Relaxed point defects in BaLaZn2Si2 (P-3m1)

Each is one defect in a periodic cell, named by the atoms that it adds and removes. Nearby atoms may have rearranged, and its site needn't be the most stable one. Unless it was free, the lattice is the bulk crystal's, which may come from another functional.

One Ba vacancy (Ba8La9Si18Zn18), relaxed in r2SCAN:
53
Lattice="6.405 -3.6979 -9.3591 0 7.3958 -9.3591 0 0 28.0773" pbc="T T T"
Si 4.265 2.462 -11.857
Ba 4.334 -0.111 -9.359
Ba 2.071 3.809 -9.359
Zn 4.264 2.462 -6.826
La 4.271 0.003 -4.68
La 2.138 3.698 -4.68
Si 2.15 -1.241 -2.669
Si 0 2.483 -2.669
Zn 4.271 -2.466 -2.57
Zn 2.101 1.213 -2.59
Zn 0 4.932 -2.57
Si 4.264 2.462 -2.533
Ba 4.142 0 0
Ba 2.071 3.587 0
Si 4.264 -2.462 2.533
Si 0 4.924 2.533
Zn 2.101 -1.213 2.59
Zn 0 2.426 2.59
Zn 4.271 2.466 2.57
Si 2.15 1.241 2.669
La 0 0 4.687
La 4.271 -0.003 4.68
La 2.133 3.701 4.68
Si 4.255 2.457 6.69
Zn 4.264 -2.462 6.826
Zn 2.134 1.232 6.789
Zn 0 4.924 6.826
Si 2.14 -1.236 6.861
Si 0 2.471 6.861
Ba 0 0 9.351
Ba 4.334 0.111 9.359
Ba 2.263 3.698 9.359
Si 4.265 -2.462 11.857
Zn 2.141 -1.236 11.892
Si 2.141 1.236 11.892
Zn 0 2.472 11.892
Zn 4.304 2.485 11.949
Si 0 4.924 11.857
La 0 0 14.039
La 4.267 0 14.039
La 2.133 3.695 14.039
Zn 4.304 -2.485 16.129
Zn 0 4.969 16.129
Si 2.141 -1.236 16.185
Zn 2.141 1.236 16.185
Si 0 2.472 16.185
Ba 0 0 18.726
Si 2.14 1.236 21.216
Zn 2.134 -1.232 21.288
Zn 0 2.464 21.288
Si 4.255 -2.457 21.387
Si 0 4.913 21.387
La 0 0 23.39

One La vacancy (Ba9La8Si18Zn18), relaxed in r2SCAN:
53
Lattice="6.405 -3.6979 -9.3591 0 7.3958 -9.3591 0 0 28.0773" pbc="T T T"
Si 4.24 2.448 -11.796
Ba 4.288 0 -9.359
Ba 2.144 3.713 -9.359
Zn 4.27 2.465 -6.768
La 4.286 -0.028 -4.68
La 2.119 3.726 -4.68
Zn 4.356 -2.515 -2.577
Si 2.145 -1.239 -2.597
Zn 2.135 1.232 -2.592
Si 0 2.477 -2.597
Si 4.268 2.464 -2.585
Zn 0 5.03 -2.577
Ba 4.261 -0.016 0
Ba 2.117 3.698 0
Si 2.165 1.25 2.437
Zn 4.27 2.465 2.535
Si 4.26 -2.459 2.597
Zn 2.049 -1.183 2.577
Zn 0 2.366 2.577
Si 0 4.919 2.597
La 4.238 0 4.68
La 2.119 3.67 4.68
Zn 4.27 -2.465 6.824
Zn 2.049 1.183 6.782
Si 4.26 2.459 6.762
Zn 0 4.931 6.824
Si 2.165 -1.25 6.922
Si 0 2.5 6.922
Ba 0 0 9.387
Ba 4.261 0.016 9.359
Ba 2.144 3.682 9.359
Si 4.268 -2.464 11.944
Zn 4.356 2.515 11.936
Si 0 4.928 11.944
Zn 2.135 -1.232 11.951
Si 2.145 1.239 11.956
Zn 0 2.465 11.951
La 4.286 0.028 14.039
La 2.167 3.698 14.039
La 0 0 14.069
Zn 4.27 -2.465 16.127
Si 2.137 -1.234 16.133
Si 0 2.468 16.133
Zn 0 4.931 16.127
Zn 2.135 1.233 16.183
Ba 0 0 18.718
Si 4.24 -2.448 21.155
Si 0 4.896 21.155
Zn 2.135 -1.233 21.253
Si 2.137 1.234 21.303
Zn 0 2.465 21.253
La 0 0 23.368
Ba 0 0 28.05

One Zn vacancy (Ba9La9Si18Zn17), relaxed in r2SCAN:
53
Lattice="6.405 -3.6979 -9.3591 0 7.3958 -9.3591 0 0 28.0773" pbc="T T T"
Si 4.28 2.465 -11.917
Ba 2.142 3.702 -9.365
Ba 4.336 -0.038 -9.265
Zn 4.281 2.497 -6.799
La 4.323 -0.031 -4.798
La 2.138 3.7 -4.681
Zn 4.277 -2.461 -2.587
Si 2.14 -1.224 -2.558
Zn 2.144 1.227 -2.572
Si 0 2.465 -2.556
Si 4.265 2.457 -2.558
Zn 0 4.941 -2.572
Si 2.125 6.163 -2.558
Zn 4.255 4.922 -2.548
Ba 4.268 0.001 -0.005
Ba 0 7.393 -0.005
Ba 0 0.076 0.094
Ba 2.069 3.66 0.094
Si 4.272 -2.464 2.537
Zn 2.168 -1.239 2.56
Si 2.207 1.191 2.591
Zn 4.292 2.439 2.56
Si 4.268 4.929 2.553
Si 0 5.014 2.591
La 0 0.062 4.561
La 2.082 3.667 4.561
La 4.287 -0.01 4.695
Zn 2.128 1.237 6.772
Si 0 2.465 6.801
Si 4.265 2.474 6.801
Zn 0 4.922 6.772
Zn 4.261 4.925 6.787
Si 2.14 6.155 6.801
Ba 4.263 0.004 9.353
Ba 2.137 3.699 9.354
Ba 0 7.387 9.353
Zn 2.124 -1.201 11.919
Si 2.133 1.234 11.896
Zn 0 2.465 11.894
Zn 4.237 2.459 11.919
Si 0 4.928 11.896
Zn 2.113 6.137 11.919
Si 4.198 4.889 11.95
La 4.267 0.002 14.037
La 0 7.392 14.037
La 0 0.02 14.054
La 2.118 3.688 14.054
Zn 2.15 1.224 16.17
Si 0 2.465 16.169
Zn 0 4.948 16.17
Si 2.137 1.231 21.271
Zn 0 2.465 21.28
Si 0 4.933 21.271

One Si vacancy (Ba9La9Si17Zn18), relaxed in r2SCAN:
53
Lattice="6.405 -3.6979 -9.3591 0 7.3958 -9.3591 0 0 28.0773" pbc="T T T"
La 6.388 3.688 -14.056
Si 6.404 -1.232 -11.879
Si 4.277 2.47 -11.93
Si 2.135 6.162 -11.879
Zn 6.296 -1.17 -6.762
Zn 4.262 2.461 -6.786
Zn 2.135 6.037 -6.762
La 6.402 3.696 -4.672
La 4.237 0.019 -4.642
La 2.135 3.66 -4.642
Zn 4.274 -2.461 -2.556
Zn 6.403 1.227 -2.556
Zn 0.006 4.932 -2.556
Zn 4.264 4.932 -2.556
Zn 2.135 1.233 -2.515
Si 4.271 2.466 -2.52
Ba 0.007 0.004 0.029
Ba 4.263 0.004 0.029
Ba 2.135 3.689 0.029
Si 4.29 -2.474 2.528
Si 0.003 4.952 2.528
Zn 4.379 2.528 2.597
La 4.287 -0.01 4.663
La 2.135 3.718 4.663
Si 2.135 -1.231 6.802
Si 6.398 -1.228 6.788
Zn 2.135 1.233 6.765
Zn 6.401 1.237 6.803
Si 0.001 2.464 6.802
Si 4.269 2.464 6.802
Zn 4.272 4.925 6.803
Si 2.135 6.155 6.788
Ba 0.005 0.003 9.343
Ba 4.265 0.003 9.343
Ba 2.135 3.692 9.343
Si 4.267 -2.444 11.887
Zn 2.135 -1.217 11.922
Si 2.135 1.233 11.897
Si 6.385 1.224 11.887
Zn 0.014 2.457 11.922
Zn 4.256 2.457 11.922
Si 0.017 4.917 11.887
Si 4.253 4.917 11.887
La 4.273 -0.002 14.046
La 2.135 3.701 14.046
Zn 2.135 1.233 16.146
Ba 0.013 0.008 18.705
Ba 4.257 0.008 18.705
Ba 2.135 3.683 18.705
Si 2.135 1.233 21.246
Zn 2.135 -1.224 21.291
Zn 0.008 2.461 21.291
La 0.033 0.019 23.435
